Relaxed structures: MoTe2 on BiTeBr

In the stack, the two sheets are strained by up to about 3% to share a cell.

The stack (Bi9Br9Mo13Te35), relaxed in r2SCAN+rVV10:
66
Lattice="12.8062 0 0 -6.4031 11.0905 0 0 0 24.808" pbc="T T F"
Te 2.134 1.232 6.996
Te 6.402 1.232 6.996
Te 10.672 1.232 6.996
Te 0 4.929 6.996
Te 4.269 4.93 6.995
Te 8.538 4.928 6.995
Te -2.134 8.626 6.996
Te 2.135 8.627 6.996
Te 6.404 8.626 6.996
Bi 0 -0.001 8.745
Bi 4.271 0.001 8.749
Bi -2.135 3.698 8.748
Bi 2.133 3.696 8.748
Bi 6.404 3.696 8.751
Bi -4.269 7.396 8.75
Bi -0.001 7.395 8.751
Bi 4.267 7.392 8.751
Bi 2.136 11.088 8.75
Br 0.003 2.468 10.575
Br 4.275 2.461 10.585
Br 8.534 2.47 10.587
Br -2.133 6.164 10.59
Br 2.139 6.164 10.589
Br 6.401 6.159 10.591
Br -4.271 9.85 10.581
Br -0.001 9.857 10.592
Br 4.261 9.86 10.583
Te 5.727 0.457 14.216
Te 9.179 1.302 14.221
Te -0.184 2.158 14.235
Te 3.259 3.017 14.224
Te 6.712 3.866 14.214
Te -2.646 4.715 14.219
Te 0.797 5.571 14.219
Te 4.25 6.427 14.215
Te 7.702 7.282 14.217
Te -1.66 8.134 14.214
Te 1.79 8.984 14.214
Te 5.242 9.839 14.227
Te -4.122 10.698 14.229
Mo 0.311 0.169 16.02
Mo 3.759 1.025 16.015
Mo 7.206 1.876 16.01
Mo 10.652 2.729 16.016
Mo 1.294 3.584 16.017
Mo 4.743 4.436 16.011
Mo 8.19 5.288 16.01
Mo -1.169 6.142 16.011
Mo 2.28 6.995 16.01
Mo 5.729 7.847 16.012
Mo -3.629 8.701 16.012
Mo -0.182 9.555 16.009
Mo 3.266 10.406 16.013
Te 5.729 0.454 17.804
Te 9.175 1.307 17.804
Te -0.183 2.161 17.807
Te 3.266 3.014 17.805
Te 6.713 3.867 17.803
Te -2.646 4.721 17.804
Te 0.802 5.574 17.804
Te 4.25 6.426 17.803
Te 7.698 7.279 17.804
Te -1.66 8.133 17.803
Te 1.787 8.985 17.803
Te 5.235 9.837 17.805
Te -4.122 10.691 17.806
